Relaxed structures from a DFT study of an adlayer of CH3C on Ni-terminated δ-Ni2Si(100) (axes b < a < c)

They can include metastable forms and reference structures, such as a clean host or a free molecule. Learned potentials proposed many of the starting structures, and made any amorphous part.

A slab (C22H33Ni48Si24), relaxed in rev-vdW-DF2 with the first 32 atoms held:
127
Lattice="10.2355 0 0 -0.551 10.2207 0 0 0 25" pbc="T T F"
Ni 0.311 1.679 6
Ni 7.85 4.234 6
Ni 5.154 6.789 6
Ni 2.457 9.344 6
Ni 4.737 0.949 6.646
Ni 2.041 3.504 6.646
Ni 9.58 6.059 6.646
Ni 6.883 8.614 6.646
Si 9.008 0.055 6.872
Si 6.311 2.61 6.872
Si 3.615 5.165 6.872
Si 0.918 7.72 6.872
Si 2.542 1.332 7.232
Si -0.155 3.887 7.232
Si 7.384 6.443 7.232
Si 4.687 8.998 7.232
Ni 8.507 2.226 7.459
Ni 5.81 4.782 7.459
Ni 3.114 7.337 7.459
Ni 0.417 9.892 7.459
Ni 6.777 0.401 8.104
Ni 4.081 2.956 8.104
Ni 1.384 5.511 8.104
Ni 8.923 8.067 8.104
Ni 0.762 2.154 8.508
Ni 8.3 4.709 8.508
Ni 5.604 7.264 8.508
Ni 2.907 9.819 8.508
Ni 9.268 0.329 9.154
Ni 6.571 2.884 9.154
Ni 3.874 5.439 9.154
Ni 1.178 7.994 9.154
Si 7.118 8.887 9.233
Si 2.3 3.79 9.287
Si 9.82 6.333 9.408
Si 5.014 1.203 9.501
Ni 2.773 1.608 9.813
Si 8.77 2.546 9.773
Si 6.057 4.997 9.833
Si 3.341 7.628 9.829
Si 0.718 10.075 9.79
Ni 0.116 4.179 9.885
Ni 7.574 6.697 9.866
Ni 4.962 9.259 9.98
Ni 9.238 8.455 10.45
Ni 1.798 5.96 10.536
Ni 7.271 0.969 10.601
Ni 4.546 3.274 10.644
Ni 0.472 1.645 11.003
Ni 8.087 4.47 11.05
Ni 2.767 9.616 11.161
Ni 5.274 6.915 11.259
Ni 1.96 3.538 11.535
Ni 6.887 8.801 11.467
Si 3.669 5.255 11.641
Si 9.244 0.079 11.667
Ni -0.342 6.528 11.782
Ni 5.217 1.065 11.94
Si 3.004 1.649 12.066
Si 7.748 6.818 12.148
Ni 0.569 9.203 12.101
Si -0.119 4.287 12.214
Ni 8.718 2.287 12.28
Ni 5.833 4.736 12.268
Ni 2.911 7.37 12.343
Si 4.618 8.936 12.383
C 0.392 2.573 12.719
C 2.432 0.088 12.831
Si 6.527 2.639 12.826
C 6.231 6.391 13.015
Ni 7.439 0.258 13.245
Ni 3.903 3.473 13.196
Ni 2.142 5.193 13.439
Ni 8.671 8.707 13.355
C 5.583 0.01 13.642
C 0.089 5.558 13.579
Si 0.76 7.359 13.598
C 7.855 1.938 13.989
C 5.582 3.77 13.973
C 0.661 2.15 14.122
C 2.466 6.921 14.191
H 0.233 1.155 14.315
H 1.729 2.119 14.349
C 5.756 6.806 14.346
C 2.058 10.184 14.308
H 5.616 7.896 14.405
H 8.557 4.663 14.473
H 4.789 6.346 14.544
C 7.475 9.317 14.501
C 2.848 3.967 14.555
C -0.325 8.379 14.638
H 2.578 9.26 14.57
H 3.114 0.824 14.747
H 0.216 2.862 14.827
C 9.395 5.314 14.764
H 1.078 10.155 14.773
H 4.749 1.42 15.038
C 5.276 0.454 15.053
H 6.475 6.526 15.132
H 8.962 6.249 15.157
C 8.214 2.115 15.422
C 5.854 4.066 15.412
H 6.189 0.637 15.621
H 6.881 4.41 15.603
H 9.94 4.826 15.593
C 2.857 7.073 15.641
H 4.131 9.961 15.64
H 9.023 1.433 15.724
H 8.534 3.131 15.684
H 5.18 4.828 15.822
H 3.141 8.106 15.906
C 7.175 9.053 15.928
H 5.694 3.157 16.016
C 2.678 3.735 16.006
H 3.699 6.442 15.961
H 7.353 1.888 16.074
C -0.107 8.783 16.058
H 6.099 9.025 16.136
H 3.045 2.744 16.33
H 1.62 3.833 16.308
H 2.004 6.804 16.293
H 7.605 8.101 16.271
H -0.485 9.785 16.327
H 0.949 8.731 16.357
H 3.234 4.497 16.579
H 7.596 9.856 16.561
H 9.599 8.063 16.713

A slab (C24H36Ni48Si24), relaxed in rev-vdW-DF2 with the first 32 atoms held:
132
Lattice="10.2355 0 0 -0.551 10.2207 0 0 0 25" pbc="T T F"
Ni 0.311 1.679 6
Ni 7.85 4.234 6
Ni 5.154 6.789 6
Ni 2.457 9.344 6
Ni 4.737 0.949 6.646
Ni 2.041 3.504 6.646
Ni 9.58 6.059 6.646
Ni 6.883 8.614 6.646
Si 9.008 0.055 6.872
Si 6.311 2.61 6.872
Si 3.615 5.165 6.872
Si 0.918 7.72 6.872
Si 2.542 1.332 7.232
Si -0.155 3.887 7.232
Si 7.384 6.443 7.232
Si 4.687 8.998 7.232
Ni 8.507 2.226 7.459
Ni 5.81 4.782 7.459
Ni 3.114 7.337 7.459
Ni 0.417 9.892 7.459
Ni 6.777 0.401 8.104
Ni 4.081 2.956 8.104
Ni 1.384 5.511 8.104
Ni 8.923 8.067 8.104
Ni 0.762 2.154 8.508
Ni 8.3 4.709 8.508
Ni 5.604 7.264 8.508
Ni 2.907 9.819 8.508
Ni 9.268 0.329 9.154
Ni 6.571 2.884 9.154
Ni 3.874 5.439 9.154
Ni 1.178 7.994 9.154
Si 4.977 1.198 9.382
Si 2.281 3.753 9.382
Si 9.82 6.308 9.382
Si 7.123 8.863 9.382
Si 8.781 2.524 9.716
Si 6.084 5.08 9.716
Si 3.388 7.635 9.716
Si 0.691 10.19 9.716
Ni 2.809 1.61 9.965
Ni 0.113 4.165 9.965
Ni 7.652 6.72 9.965
Ni 4.955 9.275 9.965
Ni 7.211 0.844 10.507
Ni 4.515 3.399 10.507
Ni 1.818 5.954 10.507
Ni 9.357 8.509 10.507
Ni 0.485 1.907 11.082
Ni 8.024 4.463 11.082
Ni 5.327 7.018 11.082
Ni 2.63 9.573 11.082
Si 8.978 0.037 11.692
Si 6.282 2.592 11.692
Si 3.585 5.147 11.692
Si 0.888 7.702 11.692
Ni 4.868 0.951 11.802
Ni 2.172 3.506 11.802
Ni 9.711 6.061 11.802
Ni 7.014 8.616 11.802
Ni 8.575 2.388 12.103
Ni 5.878 4.944 12.103
Ni 3.181 7.498 12.103
Ni 0.485 10.053 12.103
Si 2.697 1.351 12.307
Si 0.001 3.906 12.307
Si 7.54 6.461 12.307
Si 4.843 9.016 12.307
C 9.946 1.123 12.823
C 7.249 3.679 12.823
C 4.553 6.234 12.823
C 1.856 8.789 12.824
Ni 7.083 0.702 13.087
Ni 4.386 3.258 13.087
Ni 1.69 5.812 13.087
Ni 9.229 8.368 13.087
C 2.818 2.507 13.696
C 0.121 5.062 13.696
C 7.66 7.618 13.696
C 4.963 10.173 13.695
C 9.652 1.311 14.304
C 6.955 3.866 14.304
C 4.259 6.422 14.304
C 1.562 8.976 14.305
H 5.86 2.089 14.593
H 9.589 2.382 14.564
H 3.164 4.644 14.592
H 6.893 4.937 14.564
H 0.467 7.199 14.593
H 4.196 7.493 14.564
H 8.006 9.755 14.593
H 1.5 10.047 14.565
C 8.343 0.604 14.678
C 5.646 3.159 14.678
C 2.95 5.714 14.678
C 0.253 8.269 14.679
H 0.227 0.904 14.937
H 7.765 3.459 14.936
H 5.069 6.015 14.936
H 2.373 8.569 14.937
C 4.872 0.072 15.037
H 3.921 0.62 14.967
C 2.174 2.627 15.037
H 1.222 3.173 14.965
C 9.714 5.182 15.037
H 8.763 5.73 14.966
C 7.017 7.737 15.038
H 6.065 8.284 14.966
H 1.957 1.647 15.493
H 9.494 4.202 15.492
H 6.8 6.757 15.493
H 4.102 9.312 15.492
H 7.641 8.291 15.75
H 5.496 0.624 15.75
H 2.797 3.181 15.75
H 0.103 5.733 15.75
C 7.93 0.933 16.101
C 5.233 3.488 16.101
C 2.537 6.042 16.101
C -0.16 8.598 16.101
H 7.417 1.901 16.2
H 4.722 4.457 16.2
H 2.024 7.01 16.2
H 9.565 9.566 16.2
H 7.282 0.161 16.539
H 4.583 2.717 16.538
H 1.889 5.27 16.538
H 9.426 7.827 16.538
H 8.826 0.997 16.751
H 6.128 3.549 16.752
H 3.433 6.106 16.751
H 0.735 8.659 16.752
